Relaxed structures from a DFT study of these cases:
- the reaction Ti* + 4 F* + 4 HCl(g) → Ti vacancy + TiCl4(g) + 4 HF(g) at a top Ti atom (originally bonded to 4 O and 2 F) on fluorinated anatase TiO2(101), with 10.3 F per nm²
- a top Ti atom (originally bonded to 4 O and 2 F) carrying 3 Cl (the surface has 3 F fewer) on fluorinated anatase TiO2(101), with 10.3 F per nm²
- the reaction Ti* + 4 F* → Ti vacancy + TiF4(g) at a top Ti atom (originally bonded to 4 O and 2 F) on fluorinated anatase TiO2(101), with 10.3 F per nm²
- the reaction TiCl4* → Ti vacancy + TiCl4(g) at a top Ti atom (originally bonded to 4 O and 2 F) on fluorinated anatase TiO2(101), with 10.3 F per nm²
- the reaction TiCl3* + F* + HCl(g) → TiCl4* + HF(g) at a top Ti atom (originally bonded to 4 O and 2 F) on fluorinated anatase TiO2(101), with 10.3 F per nm²
- a top Ti atom (originally bonded to 4 O and 2 F) carrying 4 Cl (the surface has 4 F fewer) on fluorinated anatase TiO2(101), with 10.3 F per nm²
- the reaction TiCl3* + F* + SiCl4(g) → TiCl4* + SiFCl3(g) at a top Ti atom (originally bonded to 4 O and 2 F) on fluorinated anatase TiO2(101), with 10.3 F per nm²
- the reaction Ti* + 4 F* + 4 SiCl4(g) → Ti vacancy + TiCl4(g) + 4 SiFCl3(g) at a top Ti atom (originally bonded to 4 O and 2 F) on fluorinated anatase TiO2(101), with 10.3 F per nm²

They can include metastable forms and reference structures, such as a clean host or a free molecule. Learned potentials proposed many of the starting structures, and made any amorphous part.

A slab (Cl4F20O84Ti48), relaxed in r2SCAN+rVV10 with the first 42 atoms held:
156
Lattice="11.3252 0 0 0 10.2475 0 0 0 35" pbc="T T F"
F 3.767 3.546 6.002
F 7.538 3.544 6.002
F 11.314 3.545 6
F 1.879 8.669 6.002
F 5.65 8.667 6.001
F 9.429 8.669 6.001
F 3.764 1.224 7.089
F 7.542 1.224 7.09
F 11.317 1.224 7.089
F 1.877 6.347 7.089
F 5.652 6.347 7.089
F 9.429 6.348 7.089
Ti 3.766 3.128 7.697
Ti 7.542 3.128 7.697
Ti 11.317 3.127 7.695
Ti 1.878 8.25 7.697
Ti 5.652 8.25 7.696
Ti 9.428 8.251 7.696
O 1.878 3.411 7.979
O 5.653 3.412 7.981
O 9.428 3.411 7.98
O 3.765 8.535 7.982
O 7.541 8.535 7.98
O 11.316 8.536 7.98
O 3.765 4.921 8.495
O 7.541 4.921 8.493
O 11.316 4.92 8.493
O 1.878 10.044 8.495
O 5.653 10.044 8.493
O 9.428 10.045 8.494
Ti 3.766 0.142 8.724
Ti 7.541 0.141 8.724
Ti 11.317 0.142 8.724
Ti 1.879 5.265 8.725
Ti 5.654 5.265 8.725
Ti 9.43 5.266 8.725
O 3.767 1.957 9.402
O 7.542 1.957 9.403
O 11.316 1.958 9.403
O 1.879 7.081 9.402
O 5.655 7.081 9.403
O 9.43 7.081 9.403
O 1.878 4.924 10.567
O 5.654 4.924 10.568
O 9.427 4.925 10.564
O 3.765 10.049 10.569
O 7.541 10.048 10.564
O 11.315 10.046 10.567
Ti 3.772 1.684 11.267
Ti 7.536 1.68 11.266
Ti 11.317 1.673 11.266
Ti 1.878 6.794 11.267
Ti 5.655 6.788 11.269
Ti 9.427 6.816 11.276
O 1.88 2.024 11.463
O 5.652 2.028 11.461
O 9.43 2.027 11.463
O 3.766 7.146 11.465
O 7.539 7.149 11.466
O 11.319 7.148 11.463
O 3.767 3.505 12.027
O 7.541 3.506 12.032
O 11.316 3.503 12.026
O 1.881 8.625 12.028
O 5.65 8.626 12.029
O 9.429 8.629 12.03
Ti 1.879 3.851 12.221
Ti 5.653 3.861 12.241
Ti 9.43 3.872 12.178
Ti 3.768 8.982 12.203
Ti 7.533 8.985 12.219
Ti 11.323 8.978 12.221
O 0.008 0.578 12.905
O 3.772 0.587 12.913
O 7.524 0.596 12.896
O 1.876 5.704 12.912
O 5.651 5.703 12.913
O 9.436 5.714 12.904
O 1.89 3.537 14.09
O 5.641 3.546 14.109
O 9.43 3.56 14.069
O 3.758 8.673 14.09
O 7.536 8.695 14.085
O 11.32 8.666 14.098
Ti 3.775 0.292 14.784
Ti 7.53 0.29 14.773
Ti 11.317 0.266 14.78
Ti 1.874 5.379 14.783
Ti 5.664 5.374 14.804
Ti 9.423 5.428 14.796
O 9.43 0.644 14.918
O 1.882 0.614 14.984
O 5.65 0.639 14.993
O 3.764 5.733 14.984
O 7.544 5.763 14.955
O 11.317 5.757 14.974
O 7.543 2.124 15.532
O 11.318 2.111 15.492
O 1.883 7.223 15.539
O 5.645 7.237 15.504
O 9.432 7.235 15.549
O 3.762 2.107 15.563
Ti 9.426 2.487 15.614
Ti 1.869 2.436 15.749
Ti 3.771 7.573 15.679
Ti 7.529 7.592 15.741
Ti 5.651 2.465 15.809
Ti 0.001 7.572 15.752
O 1.835 4.303 16.429
O 9.426 4.314 16.422
O 3.776 9.433 16.436
O 7.568 9.504 16.424
O 11.312 9.457 16.449
O 5.704 4.344 16.466
O 9.489 2.051 17.507
O 1.829 2.125 17.617
O 5.651 2.154 17.636
O 3.793 7.248 17.584
O 0.018 7.278 17.616
O 7.477 7.338 17.558
Ti 7.546 9.004 18.221
Ti 1.847 3.959 18.268
Ti 5.797 4.033 18.345
Ti 9.368 4.143 18.31
Ti 11.318 9.081 18.284
Ti 3.795 9.155 18.271
O 3.753 4.398 18.376
O 7.549 3.984 18.501
O 1.882 9.437 18.522
O 5.692 9.48 18.495
O 9.422 9.451 18.472
O 0.017 4.263 18.56
O 3.771 0.682 19.019
Ti 9.429 1.102 18.973
O 9.473 5.796 18.972
O 1.853 5.823 19.082
Ti 3.676 6.103 19.091
O 11.296 0.655 19.175
O 7.586 0.75 19.173
Ti 1.886 0.97 19.343
Ti 5.712 1.006 19.329
O 5.618 5.778 19.376
Ti 11.242 6.085 19.357
F 9.496 2.781 19.907
F 1.991 2.875 19.916
F 5.502 2.897 19.932
F 3.866 7.999 19.881
F 11.282 8.003 19.933
Cl 7.608 7.946 20.504
F 1.942 0.561 21.044
F 5.605 0.575 21.026
F 11.261 5.659 21.058
Ti 6.041 6.286 21.166
Cl 3.766 5.468 21.445
Cl 7.329 4.717 21.893
Cl 5.584 7.558 22.913

A slab (Cl4F20O84Ti48), relaxed in r2SCAN+rVV10 with the first 42 atoms held:
156
Lattice="11.3252 0 0 0 10.2475 0 0 0 35" pbc="T T F"
F 3.767 3.546 6.002
F 7.538 3.544 6.002
F 11.314 3.545 6
F 1.879 8.669 6.002
F 5.65 8.667 6.001
F 9.429 8.669 6.001
F 3.764 1.224 7.089
F 7.542 1.224 7.09
F 11.317 1.224 7.089
F 1.877 6.347 7.089
F 5.652 6.347 7.089
F 9.429 6.348 7.089
Ti 3.766 3.128 7.697
Ti 7.542 3.128 7.697
Ti 11.317 3.127 7.695
Ti 1.878 8.25 7.697
Ti 5.652 8.25 7.696
Ti 9.428 8.251 7.696
O 1.878 3.411 7.979
O 5.653 3.412 7.981
O 9.428 3.411 7.98
O 3.765 8.535 7.982
O 7.541 8.535 7.98
O 11.316 8.536 7.98
O 3.765 4.921 8.495
O 7.541 4.921 8.493
O 11.316 4.92 8.493
O 1.878 10.044 8.495
O 5.653 10.044 8.493
O 9.428 10.045 8.494
Ti 3.766 0.142 8.724
Ti 7.541 0.141 8.724
Ti 11.317 0.142 8.724
Ti 1.879 5.265 8.725
Ti 5.654 5.265 8.725
Ti 9.43 5.266 8.725
O 3.767 1.957 9.402
O 7.542 1.957 9.403
O 11.316 1.958 9.403
O 1.879 7.081 9.402
O 5.655 7.081 9.403
O 9.43 7.081 9.403
O 1.879 4.922 10.564
O 5.656 4.922 10.569
O 9.426 4.923 10.567
O 3.765 10.049 10.569
O 11.314 10.05 10.565
O 7.539 10.052 10.566
Ti 3.775 1.683 11.267
Ti 7.543 1.683 11.265
Ti 11.308 1.697 11.27
Ti 1.879 6.796 11.269
Ti 5.658 6.791 11.269
Ti 9.421 6.785 11.271
O 1.882 2.024 11.461
O 5.654 2.028 11.464
O 9.428 2.028 11.463
O 3.765 7.146 11.464
O 7.54 7.147 11.469
O 11.315 7.149 11.462
O 3.77 3.503 12.031
O 7.54 3.506 12.043
O 11.316 3.506 12.027
O 1.878 8.626 12.023
O 5.651 8.626 12.025
O 9.428 8.627 12.027
Ti 1.883 3.851 12.207
Ti 5.658 3.863 12.237
Ti 9.425 3.865 12.246
Ti 3.769 8.979 12.2
Ti 7.54 8.985 12.222
Ti 11.31 8.986 12.173
O 3.776 0.582 12.914
O 7.544 0.602 12.902
O 11.319 0.593 12.905
O 1.879 5.7 12.904
O 5.649 5.705 12.911
O 9.427 5.703 12.909
O 1.879 3.527 14.079
O 9.436 3.548 14.11
O 5.649 3.551 14.114
O 3.763 8.665 14.092
O 7.527 8.703 14.084
O 11.317 8.682 14.068
Ti 3.787 0.287 14.78
Ti 7.55 0.307 14.774
Ti 11.304 0.32 14.774
Ti 1.88 5.375 14.779
Ti 5.663 5.383 14.8
Ti 9.403 5.363 14.812
O 7.534 5.764 14.942
O 1.888 0.622 14.976
O 5.659 0.646 14.991
O 9.434 0.647 14.981
O 3.766 5.748 14.957
O 11.312 5.738 14.957
O 0.001 2.114 15.542
O 3.775 2.104 15.543
O 1.873 7.22 15.514
O 5.64 7.234 15.543
O 9.427 7.241 15.495
O 7.543 2.123 15.572
Ti 11.3 7.583 15.594
Ti 1.895 2.445 15.72
Ti 3.762 7.569 15.68
Ti 7.537 7.589 15.733
Ti 5.664 2.473 15.798
Ti 9.428 2.474 15.836
O 1.92 4.308 16.406
O 3.787 9.422 16.438
O 11.322 9.435 16.421
O 7.556 9.495 16.42
O 9.374 4.347 16.468
O 5.686 4.359 16.467
O 11.279 7.233 17.519
O 1.894 2.137 17.61
O 9.472 2.141 17.633
O 5.624 2.192 17.641
O 3.713 7.229 17.612
O 7.545 7.329 17.552
Ti 7.55 9.006 18.208
Ti 11.315 9.156 18.247
Ti 1.861 3.935 18.252
Ti 5.758 4.052 18.338
O 0.051 4.361 18.291
Ti 3.801 9.125 18.267
Ti 9.334 4.082 18.388
O 3.739 4.436 18.387
O 7.526 4.104 18.508
O 1.893 9.401 18.52
O 5.681 9.449 18.5
O 9.425 9.43 18.52
O 0.013 0.666 18.994
O 3.77 0.671 19.017
Ti 11.283 6.17 18.987
O 7.547 0.765 19.05
Ti 3.653 6.117 19.163
Ti 1.899 0.956 19.308
Ti 5.699 1.008 19.303
Ti 9.394 0.997 19.289
O 9.599 5.674 19.313
O 1.819 5.755 19.296
O 5.573 5.806 19.408
F 1.886 2.872 19.908
F 5.506 2.909 19.926
F 9.567 2.901 19.929
F 0.023 7.928 19.869
F 3.86 7.997 19.916
Cl 7.594 7.953 20.504
F 1.881 0.556 21.01
F 5.647 0.595 21.005
F 9.474 0.599 20.997
Ti 6.043 6.312 21.196
Cl 3.785 5.459 21.513
Cl 7.318 4.734 21.925
Cl 5.575 7.598 22.927

A slab (Cl4F20O84Ti48), relaxed in r2SCAN+rVV10 with the first 42 atoms held:
156
Lattice="11.3252 0 0 0 10.2475 0 0 0 35" pbc="T T F"
F 3.767 3.546 6.002
F 7.538 3.544 6.002
F 11.314 3.545 6
F 1.879 8.669 6.002
F 5.65 8.667 6.001
F 9.429 8.669 6.001
F 3.764 1.224 7.089
F 7.542 1.224 7.09
F 11.317 1.224 7.089
F 1.877 6.347 7.089
F 5.652 6.347 7.089
F 9.429 6.348 7.089
Ti 3.766 3.128 7.697
Ti 7.542 3.128 7.697
Ti 11.317 3.127 7.695
Ti 1.878 8.25 7.697
Ti 5.652 8.25 7.696
Ti 9.428 8.251 7.696
O 1.878 3.411 7.979
O 5.653 3.412 7.981
O 9.428 3.411 7.98
O 3.765 8.535 7.982
O 7.541 8.535 7.98
O 11.316 8.536 7.98
O 3.765 4.921 8.495
O 7.541 4.921 8.493
O 11.316 4.92 8.493
O 1.878 10.044 8.495
O 5.653 10.044 8.493
O 9.428 10.045 8.494
Ti 3.766 0.142 8.724
Ti 7.541 0.141 8.724
Ti 11.317 0.142 8.724
Ti 1.879 5.265 8.725
Ti 5.654 5.265 8.725
Ti 9.43 5.266 8.725
O 3.767 1.957 9.402
O 7.542 1.957 9.403
O 11.316 1.958 9.403
O 1.879 7.081 9.402
O 5.655 7.081 9.403
O 9.43 7.081 9.403
O 1.875 4.925 10.568
O 5.654 4.927 10.568
O 9.428 4.927 10.564
O 3.767 10.047 10.569
O 7.542 10.048 10.565
O 11.315 10.046 10.567
Ti 3.769 1.682 11.264
Ti 7.536 1.679 11.265
Ti 11.317 1.672 11.267
Ti 1.878 6.796 11.268
Ti 5.658 6.792 11.267
Ti 9.427 6.817 11.276
O 1.879 2.024 11.465
O 5.651 2.026 11.465
O 9.429 2.028 11.463
O 3.767 7.15 11.461
O 7.54 7.152 11.464
O 11.32 7.15 11.463
O 3.765 3.505 12.022
O 7.54 3.507 12.027
O 11.316 3.503 12.027
O 1.881 8.626 12.031
O 5.652 8.627 12.032
O 9.43 8.629 12.039
Ti 1.879 3.853 12.221
Ti 5.652 3.86 12.238
Ti 9.429 3.872 12.178
Ti 3.769 8.975 12.208
Ti 7.535 8.986 12.226
Ti 11.324 8.979 12.225
O 0.004 0.577 12.907
O 3.762 0.581 12.91
O 7.527 0.594 12.897
O 1.885 5.71 12.913
O 5.65 5.712 12.911
O 9.436 5.718 12.903
O 1.89 3.547 14.091
O 5.638 3.556 14.098
O 9.425 3.568 14.066
O 0.005 8.666 14.105
O 3.764 8.659 14.097
O 7.532 8.693 14.096
Ti 3.769 0.3 14.772
Ti 7.528 0.293 14.775
Ti 11.312 0.265 14.782
Ti 1.878 5.391 14.784
Ti 5.667 5.388 14.796
Ti 9.425 5.436 14.795
O 9.427 0.646 14.916
O 1.875 0.614 14.989
O 5.647 0.639 14.98
O 3.768 5.753 14.994
O 7.546 5.782 14.953
O 11.323 5.775 14.965
O 3.754 2.109 15.55
O 7.543 2.128 15.521
O 11.315 2.118 15.477
Ti 9.423 2.491 15.612
O 1.891 7.228 15.573
O 5.645 7.239 15.555
O 9.436 7.238 15.567
Ti 1.86 2.444 15.744
Ti 3.775 7.586 15.707
Ti 5.647 2.463 15.801
Ti 0.004 7.579 15.766
Ti 7.536 7.601 15.765
O 1.835 4.315 16.426
O 5.707 4.346 16.439
O 9.441 4.32 16.414
O 3.77 9.448 16.418
O 7.568 9.514 16.437
O 11.282 9.46 16.457
O 9.5 2.047 17.5
O 1.806 2.138 17.613
O 5.652 2.146 17.607
O 0.035 7.282 17.632
O 7.505 7.357 17.586
O 3.784 7.298 17.676
Ti 7.54 9.026 18.236
Ti 1.851 3.966 18.265
Ti 5.821 4.067 18.314
Ti 9.379 4.157 18.304
Ti 11.311 9.089 18.296
Ti 3.786 9.228 18.251
O 3.752 4.378 18.361
O 7.574 3.939 18.453
O 9.412 9.448 18.513
O 1.865 9.485 18.487
O 5.681 9.521 18.47
O 0.022 4.284 18.553
O 3.757 0.739 18.996
Ti 9.423 1.118 18.977
O 9.476 5.807 18.979
Ti 3.701 6.067 19.113
O 11.283 0.665 19.191
O 7.582 0.766 19.18
O 1.877 5.79 19.158
O 5.68 5.778 19.223
Ti 1.864 0.997 19.342
Ti 5.707 1.045 19.311
Ti 11.248 6.089 19.371
F 9.513 2.794 19.904
F 1.975 2.887 19.92
F 5.5 2.93 19.899
F 11.313 8.012 19.943
Cl 3.805 8.16 20.451
Cl 7.414 7.984 20.593
F 1.944 0.561 21.036
F 5.579 0.623 21.011
F 4.131 5.463 21.006
F 11.227 5.669 21.072
Ti 5.969 6.195 21.111
Cl 7.383 4.651 21.652
Cl 5.473 6.992 23.103

A slab (Cl4F20O84Ti48), relaxed in r2SCAN+rVV10 with the first 42 atoms held:
156
Lattice="11.3252 0 0 0 10.2475 0 0 0 35" pbc="T T F"
F 3.767 3.546 6.002
F 7.538 3.544 6.002
F 11.314 3.545 6
F 1.879 8.669 6.002
F 5.65 8.667 6.001
F 9.429 8.669 6.001
F 3.764 1.224 7.089
F 7.542 1.224 7.09
F 11.317 1.224 7.089
F 1.877 6.347 7.089
F 5.652 6.347 7.089
F 9.429 6.348 7.089
Ti 3.766 3.128 7.697
Ti 7.542 3.128 7.697
Ti 11.317 3.127 7.695
Ti 1.878 8.25 7.697
Ti 5.652 8.25 7.696
Ti 9.428 8.251 7.696
O 1.878 3.411 7.979
O 5.653 3.412 7.981
O 9.428 3.411 7.98
O 3.765 8.535 7.982
O 7.541 8.535 7.98
O 11.316 8.536 7.98
O 3.765 4.921 8.495
O 7.541 4.921 8.493
O 11.316 4.92 8.493
O 1.878 10.044 8.495
O 5.653 10.044 8.493
O 9.428 10.045 8.494
Ti 3.766 0.142 8.724
Ti 7.541 0.141 8.724
Ti 11.317 0.142 8.724
Ti 1.879 5.265 8.725
Ti 5.654 5.265 8.725
Ti 9.43 5.266 8.725
O 3.767 1.957 9.402
O 7.542 1.957 9.403
O 11.316 1.958 9.403
O 1.879 7.081 9.402
O 5.655 7.081 9.403
O 9.43 7.081 9.403
O 1.876 4.924 10.569
O 5.652 4.926 10.567
O 9.43 4.927 10.569
O 3.767 10.048 10.564
O 7.541 10.048 10.564
O 11.314 10.049 10.57
Ti 3.765 1.686 11.267
Ti 7.544 1.685 11.258
Ti 11.314 1.676 11.265
Ti 1.876 6.795 11.268
Ti 5.655 6.806 11.272
Ti 9.432 6.793 11.268
O 1.877 2.029 11.462
O 5.653 2.029 11.464
O 9.431 2.029 11.463
O 3.765 7.148 11.461
O 11.316 7.147 11.467
O 7.544 7.151 11.466
O 3.765 3.505 12.031
O 7.541 3.508 12.029
O 11.316 3.504 12.035
O 1.878 8.626 12.026
O 5.653 8.629 12.026
O 9.431 8.626 12.037
Ti 1.874 3.857 12.226
Ti 5.656 3.868 12.205
Ti 9.431 3.858 12.235
Ti 3.762 8.983 12.197
Ti 7.546 8.976 12.223
Ti 11.316 8.979 12.226
O 3.75 0.584 12.9
O 7.553 0.599 12.888
O 11.324 0.585 12.911
O 1.877 5.709 12.912
O 5.66 5.716 12.909
O 9.431 5.71 12.915
O 1.873 3.552 14.101
O 5.65 3.56 14.083
O 9.43 3.554 14.101
O 0 8.676 14.104
O 3.764 8.668 14.082
O 7.534 8.7 14.097
Ti 7.549 0.315 14.743
Ti 3.766 0.301 14.774
Ti 11.314 0.276 14.78
Ti 1.874 5.399 14.789
Ti 5.664 5.42 14.798
Ti 9.425 5.391 14.794
O 5.655 0.652 14.928
O 1.874 0.628 14.994
O 9.436 0.651 14.956
O 3.768 5.773 14.962
O 7.544 5.775 14.978
O 11.317 5.751 14.987
O 3.761 2.114 15.525
O 7.544 2.129 15.533
O 11.322 2.117 15.539
O 1.874 7.24 15.535
O 9.435 7.24 15.54
O 5.651 7.24 15.571
Ti 5.659 2.482 15.686
Ti 3.763 7.601 15.683
Ti 1.872 2.461 15.754
Ti 9.443 2.457 15.78
Ti 7.558 7.596 15.77
Ti 11.313 7.573 15.761
O 1.908 4.34 16.443
O 5.663 4.322 16.414
O 9.434 4.329 16.445
O 3.784 9.463 16.405
O 7.569 9.538 16.421
O 11.268 9.453 16.452
O 5.63 2.111 17.554
O 9.459 2.143 17.623
O 1.856 2.175 17.622
O 3.684 7.314 17.605
O 11.32 7.281 17.628
O 7.576 7.403 17.599
Ti 7.54 9.098 18.181
Ti 1.88 3.998 18.288
Ti 9.337 3.985 18.293
Ti 5.764 4.145 18.3
Ti 11.281 9.123 18.285
Ti 3.737 9.185 18.257
O 5.669 9.53 18.426
O 7.577 4.032 18.485
O 3.747 4.343 18.549
O 0.032 4.39 18.511
O 1.86 9.465 18.493
O 9.392 9.453 18.591
O 5.631 5.874 18.799
O 3.741 0.736 18.983
F 9.47 5.817 19.035
O 11.304 0.699 19.073
O 7.525 0.783 19.134
Ti 5.675 1.106 19.072
Ti 3.877 6.18 19.123
O 1.914 5.859 19.171
Ti 1.852 1.007 19.323
Ti 0.101 6.118 19.336
Ti 9.403 1.013 19.376
F 1.86 2.887 19.939
F 5.6 2.892 19.893
F 9.555 2.904 19.941
F 0.002 8.043 19.926
O 3.935 8.14 19.964
Cl 7.148 7.854 20.784
F 1.94 0.536 21.013
F 11.224 5.709 21.03
F 9.425 0.593 21.076
Cl 5.362 0.304 21.445
Ti 5 8.199 21.411
Cl 4.359 5.812 21.479
Cl 4.325 8.318 23.493

A slab (Cl4F20O84Ti48), relaxed in r2SCAN+rVV10 with the first 42 atoms held:
156
Lattice="11.3252 0 0 0 10.2475 0 0 0 35" pbc="T T F"
F 3.767 3.546 6.002
F 7.538 3.544 6.002
F 11.314 3.545 6
F 1.879 8.669 6.002
F 5.65 8.667 6.001
F 9.429 8.669 6.001
F 3.764 1.224 7.089
F 7.542 1.224 7.09
F 11.317 1.224 7.089
F 1.877 6.347 7.089
F 5.652 6.347 7.089
F 9.429 6.348 7.089
Ti 3.766 3.128 7.697
Ti 7.542 3.128 7.697
Ti 11.317 3.127 7.695
Ti 1.878 8.25 7.697
Ti 5.652 8.25 7.696
Ti 9.428 8.251 7.696
O 1.878 3.411 7.979
O 5.653 3.412 7.981
O 9.428 3.411 7.98
O 3.765 8.535 7.982
O 7.541 8.535 7.98
O 11.316 8.536 7.98
O 3.765 4.921 8.495
O 7.541 4.921 8.493
O 11.316 4.92 8.493
O 1.878 10.044 8.495
O 5.653 10.044 8.493
O 9.428 10.045 8.494
Ti 3.766 0.142 8.724
Ti 7.541 0.141 8.724
Ti 11.317 0.142 8.724
Ti 1.879 5.265 8.725
Ti 5.654 5.265 8.725
Ti 9.43 5.266 8.725
O 3.767 1.957 9.402
O 7.542 1.957 9.403
O 11.316 1.958 9.403
O 1.879 7.081 9.402
O 5.655 7.081 9.403
O 9.43 7.081 9.403
O 1.876 4.922 10.567
O 5.654 4.922 10.569
O 9.427 4.925 10.571
O 3.766 10.049 10.558
O 7.544 10.049 10.564
O 11.312 10.048 10.569
Ti 3.774 1.683 11.268
Ti 7.542 1.672 11.27
Ti 11.307 1.675 11.266
Ti 1.876 6.816 11.273
Ti 5.665 6.799 11.272
Ti 9.421 6.79 11.268
O 1.877 2.034 11.458
O 5.654 2.031 11.463
O 9.43 2.029 11.463
O 3.767 7.142 11.46
O 7.546 7.143 11.468
O 11.313 7.147 11.467
O 3.765 3.506 12.038
O 7.541 3.505 12.037
O 11.315 3.503 12.035
O 1.875 8.628 12.016
O 5.658 8.628 12.012
O 9.429 8.625 12.034
Ti 1.875 3.863 12.175
Ti 5.66 3.869 12.22
Ti 9.426 3.858 12.24
Ti 3.774 8.976 12.189
Ti 7.545 8.993 12.233
Ti 11.307 8.977 12.218
O 3.762 0.581 12.889
O 7.548 0.591 12.901
O 11.313 0.582 12.908
O 1.869 5.713 12.909
O 5.665 5.707 12.916
O 9.437 5.704 12.922
O 5.661 3.55 14.104
O 9.421 3.543 14.11
O 1.868 3.555 14.079
O 3.772 8.658 14.053
O 7.532 8.686 14.091
O 11.32 8.672 14.103
Ti 3.781 0.283 14.766
Ti 7.544 0.276 14.804
Ti 11.301 0.268 14.777
Ti 1.877 5.434 14.782
Ti 5.678 5.405 14.812
Ti 9.416 5.378 14.801
O 1.873 0.639 14.95
O 5.657 0.649 14.947
O 9.434 0.652 14.955
O 11.315 5.74 15.004
O 3.77 5.76 14.951
O 7.548 5.753 14.987
O 3.76 2.109 15.52
O 11.323 2.116 15.529
O 1.868 7.238 15.516
O 9.434 7.234 15.535
O 7.542 2.112 15.588
Ti 1.876 2.477 15.611
O 5.658 7.235 15.556
Ti 5.662 2.479 15.723
Ti 3.778 7.589 15.676
Ti 9.441 2.449 15.792
Ti 7.559 7.613 15.781
Ti 11.299 7.571 15.753
O 1.927 4.322 16.442
O 3.762 9.445 16.356
O 7.588 9.497 16.425
O 5.655 4.324 16.45
O 9.436 4.316 16.462
O 11.262 9.454 16.454
O 1.839 2.126 17.562
O 5.584 2.116 17.593
O 9.504 2.126 17.642
O 3.702 7.28 17.562
O 11.305 7.277 17.631
O 7.574 7.364 17.599
Ti 3.766 9.171 18.235
Ti 9.336 3.96 18.307
Ti 1.925 4.061 18.283
Ti 5.751 4.114 18.343
Ti 7.521 9.011 18.295
Ti 11.274 9.104 18.289
O 5.668 9.616 18.276
O 1.86 9.485 18.404
O 7.576 3.997 18.495
O 0.049 4.363 18.543
O 3.75 4.313 18.606
O 9.393 9.466 18.575
O 5.635 5.832 18.92
Ti 1.857 1.083 19.013
F 9.48 5.799 19.048
O 3.71 0.709 19.078
Ti 5.692 1.088 19.112
O 1.924 5.858 19.106
O 0.016 0.652 19.197
O 7.526 0.811 19.163
Ti 3.914 6.251 19.184
Ti 0.096 6.098 19.331
Ti 9.399 0.999 19.405
O 4.066 8.151 19.786
F 1.876 2.775 19.934
F 5.604 2.856 19.947
F 0.04 8.032 19.925
F 9.557 2.888 19.963
Cl 7.096 8.11 20.511
F 5.414 0.146 20.938
F 11.281 5.707 21.032
F 9.412 0.571 21.1
Ti 4.743 8.678 21.494
Cl 4.093 6.179 21.596
Cl 2.775 9.603 22.016
Cl 5.59 8.403 23.497
